Relaxed surfaces of AlTa2IrO8 (Cmm2)

Miller indices refer to the conventional cell with roughly a = 6.6 Å, b = 6.6 Å, c = 5.9 Å. A slab's termination, or an adsorbate's site, needn't be the most stable one. Unless it was free, the lattice is the bulk crystal's, which may come from another functional.

A (010) slab with CO added as an adsorbate (Al3CIr3O25Ta6), relaxed in r2SCAN with the first 23 atoms held:
38
Lattice="5.911 0 0 0 6.5685 0 0 0 24.4707" pbc="T T F"
O 5.213 0 6.158
O 2.283 0 6.453
Ta 3.883 0 7.426
O 0.733 2.066 7.539
O 3.786 2.091 7.496
O 0.733 4.503 7.539
O 3.786 4.478 7.496
Ir 0.706 0 7.659
Al 5.21 3.284 7.724
Ta 2.227 3.284 7.821
O 2.265 0 9.018
O 5.026 0 9.066
O 5.155 3.284 9.522
O 2.228 3.284 9.698
Ta 2.121 0 10.985
Al 5.112 0 10.985
O 0.653 1.261 10.985
O 3.699 1.336 10.985
Ir 0.648 3.284 10.985
Ta 3.929 3.284 10.985
O 3.699 5.232 10.985
O 0.653 5.307 10.985
O 2.228 3.284 12.273
O 5.16 3.286 12.437
O 5.027 6.568 12.897
O 2.259 0.001 12.968
Ta 2.214 3.283 14.205
Al 5.2 3.288 14.208
Ir 0.689 0.002 14.308
O 0.71 2.054 14.399
O 3.802 2.084 14.439
O 0.715 4.517 14.403
O 3.798 4.488 14.444
Ta 3.872 0.002 14.518
O 2.269 0.009 15.524
O 5.19 0.004 15.812
C 2.193 3.248 16.591
O 2.139 3.218 17.71

A (010) slab with CO added as an adsorbate (Al3CIr3O25Ta6), relaxed in r2SCAN with the first 23 atoms held:
38
Lattice="5.911 0 0 0 6.5685 0 0 0 24.4707" pbc="T T F"
O 5.213 0 6.158
O 2.283 0 6.453
Ta 3.883 0 7.426
O 0.733 2.066 7.539
O 3.786 2.091 7.496
O 0.733 4.503 7.539
O 3.786 4.478 7.496
Ir 0.706 0 7.659
Al 5.21 3.284 7.724
Ta 2.227 3.284 7.821
O 2.265 0 9.018
O 5.026 0 9.066
O 5.155 3.284 9.522
O 2.228 3.284 9.698
Ta 2.121 0 10.985
Al 5.112 0 10.985
O 0.653 1.261 10.985
O 3.699 1.336 10.985
Ir 0.648 3.284 10.985
Ta 3.929 3.284 10.985
O 3.699 5.232 10.985
O 0.653 5.307 10.985
O 2.228 3.284 12.273
O 5.148 3.287 12.449
O 5.004 0.021 12.907
O 2.355 6.476 12.93
Ta 2.176 3.331 14.16
O 0.728 2.053 14.322
Al 5.173 3.25 14.255
Ir 0.561 0.034 14.381
O 3.773 4.459 14.441
O 3.74 2.067 14.503
O 0.658 4.498 14.492
Ta 3.758 6.546 14.467
O 2.167 6.543 15.456
C 5.599 0.403 16.19
O 4.473 6.326 16.36
O 0.176 1.22 16.924

A (010) slab with CO added as an adsorbate (Al3CIr3O25Ta6), relaxed in r2SCAN with the first 23 atoms held:
38
Lattice="5.911 0 0 0 6.5685 0 0 0 24.4707" pbc="T T F"
O 5.213 0 6.158
O 2.283 0 6.453
Ta 3.883 0 7.426
O 0.733 2.066 7.539
O 3.786 2.091 7.496
O 0.733 4.503 7.539
O 3.786 4.478 7.496
Ir 0.706 0 7.659
Al 5.21 3.284 7.724
Ta 2.227 3.284 7.821
O 2.265 0 9.018
O 5.026 0 9.066
O 5.155 3.284 9.522
O 2.228 3.284 9.698
Ta 2.121 0 10.985
Al 5.112 0 10.985
O 0.653 1.261 10.985
O 3.699 1.336 10.985
Ir 0.648 3.284 10.985
Ta 3.929 3.284 10.985
O 3.699 5.232 10.985
O 0.653 5.307 10.985
O 2.228 3.284 12.273
O 5.147 3.284 12.466
O 5.025 0.001 12.9
O 2.26 0 12.96
Ta 2.221 3.284 14.132
Ir 0.7 0 14.31
Al 5.205 3.285 14.328
O 0.75 2.052 14.407
O 0.75 4.518 14.406
Ta 3.87 0 14.525
O 3.762 2.078 14.455
O 3.762 4.491 14.454
O 2.276 0 15.525
O 5.198 0 15.816
C 5.271 3.285 16.544
O 5.323 3.285 17.663

A (010) slab with CO added as an adsorbate (Al3CIr3O25Ta6), relaxed in r2SCAN with the first 23 atoms held:
38
Lattice="5.911 0 0 0 6.5685 0 0 0 24.4707" pbc="T T F"
O 5.213 0 6.158
O 2.283 0 6.453
Ta 3.883 0 7.426
O 0.733 2.066 7.539
O 3.786 2.091 7.496
O 0.733 4.503 7.539
O 3.786 4.478 7.496
Ir 0.706 0 7.659
Al 5.21 3.284 7.724
Ta 2.227 3.284 7.821
O 2.265 0 9.018
O 5.026 0 9.066
O 5.155 3.284 9.522
O 2.228 3.284 9.698
Ta 2.121 0 10.985
Al 5.112 0 10.985
O 0.653 1.261 10.985
O 3.699 1.336 10.985
Ir 0.648 3.284 10.985
Ta 3.929 3.284 10.985
O 3.699 5.232 10.985
O 0.653 5.307 10.985
O 2.228 3.284 12.273
O 5.157 3.287 12.44
O 5.028 6.565 12.898
O 2.261 0.001 12.96
Ta 2.219 3.278 14.171
Al 5.205 3.288 14.222
Ir 0.696 0.001 14.308
O 0.718 2.062 14.407
O 3.794 2.086 14.446
O 0.726 4.508 14.411
O 3.79 4.482 14.456
Ta 3.878 6.567 14.528
O 2.278 0.006 15.52
O 5.2 0.004 15.815
O 2.227 3.23 16.655
C 2.188 3.115 17.78

A (010) slab with H2O added as an adsorbate (Al3H2Ir3O25Ta6), relaxed in r2SCAN with the first 23 atoms held:
39
Lattice="5.911 0 0 0 6.5685 0 0 0 24.4707" pbc="T T F"
O 5.213 0 6.158
O 2.283 0 6.453
Ta 3.883 0 7.426
O 0.733 2.066 7.539
O 3.786 2.091 7.496
O 0.733 4.503 7.539
O 3.786 4.478 7.496
Ir 0.706 0 7.659
Al 5.21 3.284 7.724
Ta 2.227 3.284 7.821
O 2.265 0 9.018
O 5.026 0 9.066
O 5.155 3.284 9.522
O 2.228 3.284 9.698
Ta 2.121 0 10.985
Al 5.112 0 10.985
O 0.653 1.261 10.985
O 3.699 1.336 10.985
Ir 0.648 3.284 10.985
Ta 3.929 3.284 10.985
O 3.699 5.232 10.985
O 0.653 5.307 10.985
O 2.228 3.284 12.273
O 5.158 3.25 12.426
O 5.088 0.026 12.855
O 2.262 0.016 13.031
Al 5.17 3.289 14.184
Ir 0.643 0.015 14.308
O 0.632 4.542 14.309
Ta 3.93 0.041 14.382
O 0.69 2.072 14.431
O 3.778 2.055 14.399
Ta 2.179 3.351 14.369
O 3.792 4.54 14.357
O 2.209 6.551 15.62
O 5.129 6.552 15.797
O 2.276 3.521 16.303
H 2.123 5.85 16.283
H 1.713 3.031 16.907

A (010) slab with H2O added as an adsorbate (Al3H2Ir3O25Ta6), relaxed in r2SCAN with the first 23 atoms held:
39
Lattice="5.911 0 0 0 6.5685 0 0 0 24.4707" pbc="T T F"
O 5.213 0 6.158
O 2.283 0 6.453
Ta 3.883 0 7.426
O 0.733 2.066 7.539
O 3.786 2.091 7.496
O 0.733 4.503 7.539
O 3.786 4.478 7.496
Ir 0.706 0 7.659
Al 5.21 3.284 7.724
Ta 2.227 3.284 7.821
O 2.265 0 9.018
O 5.026 0 9.066
O 5.155 3.284 9.522
O 2.228 3.284 9.698
Ta 2.121 0 10.985
Al 5.112 0 10.985
O 0.653 1.261 10.985
O 3.699 1.336 10.985
Ir 0.648 3.284 10.985
Ta 3.929 3.284 10.985
O 3.699 5.232 10.985
O 0.653 5.307 10.985
O 2.228 3.284 12.273
O 5.139 3.291 12.471
O 5.019 6.525 12.889
O 2.258 6.458 12.978
Ta 2.207 3.295 14.13
O 0.797 2.001 14.28
O 3.71 2.023 14.339
Ir 0.686 6.548 14.304
Al 5.202 3.218 14.388
O 0.715 4.481 14.456
Ta 3.846 6.531 14.495
O 3.788 4.45 14.563
O 2.265 6.56 15.518
O 5.175 0.203 15.818
H 5.307 1.735 16.311
O 5.362 2.755 16.288
H 4.735 3.118 16.92
